Relaxed surfaces of HfYN2 (I41/amd)

Miller indices refer to the conventional cell with roughly a = 4.7 Å, c = 9.6 Å. A slab's termination, or an adsorbate's site, needn't be the most stable one. Unless it was free, the lattice is the bulk crystal's, which may come from another functional.

A (001) slab (4 Hf, 8 N and 4 Y atoms), relaxed in r2SCAN:
16
Lattice="4.6962 0 0 0 4.6962 0 0 0 22.5067" pbc="T T F"
N 0 0 7.7
Y 2.348 0 7.721
N 2.348 2.348 7.848
Hf 0 2.348 7.906
N 0 2.348 9.953
Y 0 0 10.129
N 2.348 0 10.087
Hf 2.348 2.348 10.112
Hf 2.348 0 12.394
Y 0 2.348 12.378
N 2.348 2.348 12.419
N 0 0 12.553
Hf 0 0 14.6
N 2.348 0 14.659
N 0 2.348 14.806
Y 2.348 2.348 14.785

A (001) slab with H added as an adsorbate (1 H, 8 Hf, 16 N and 8 Y atoms), relaxed in r2SCAN with the first 16 atoms held:
33
Lattice="4.6962 4.6962 0 -4.6962 4.6962 0 0 0 22.5067" pbc="T T F"
N 0 0 6.45
Y -2.348 4.696 6.471
N 0 4.696 6.45
Y 2.348 4.696 6.471
N -2.348 2.348 6.598
N 2.348 2.348 6.598
Hf 0 2.348 6.656
Hf 0 7.044 6.656
N 0 2.348 8.703
N 0 7.044 8.703
N -2.348 4.696 8.837
N 2.348 4.696 8.837
Y 0 0 8.879
Hf -2.348 2.348 8.862
Hf 2.348 2.348 8.862
Y 0 4.696 8.879
Y -0.003 7.052 11.135
N -2.345 2.347 11.179
Y 0 2.34 11.161
Hf -2.398 4.697 11.178
Hf 2.391 4.698 11.156
N -2.354 7.029 11.178
N -4.688 4.697 11.313
N 0.01 4.701 11.288
N -2.257 4.685 13.34
Hf -0.007 4.685 13.327
N 2.381 4.676 13.412
N -0.015 2.555 13.506
Hf -0.083 9.245 13.511
Y 2.285 2.302 13.626
Y -2.319 2.364 13.595
N -0.022 7.088 13.56
H -4.405 4.961 15.358
